Relaxed crystal structures

Mn3Co4Sn (I4/mmm), relaxed in r2SCAN:
{"group": "I4/mmm", "cell": {"a": 4.096, "c": 11.755}, "sites": [["Mn", "2a", 0, 0, 0], ["Mn", "4e", 0, 0, 0.2496], ["Co", "8g", 0, 0.5, 0.1333], ["Sn", "2b", 0, 0, 0.5]]}

Tc3Co4Ge (I4/mmm), relaxed in r2SCAN:
{"group": "I4/mmm", "cell": {"a": 3.908, "c": 13.126}, "sites": [["Tc", "2a", 0, 0, 0], ["Tc", "4e", 0, 0, 0.2465], ["Co", "8g", 0, 0.5, 0.1212], ["Ge", "2b", 0, 0, 0.5]]}

Tc3Co4Si (I4/mmm), relaxed in r2SCAN:
{"group": "I4/mmm", "cell": {"a": 3.881, "c": 12.968}, "sites": [["Tc", "2a", 0, 0, 0], ["Tc", "4e", 0, 0, 0.2471], ["Co", "8g", 0, 0.5, 0.1183], ["Si", "2b", 0, 0, 0.5]]}
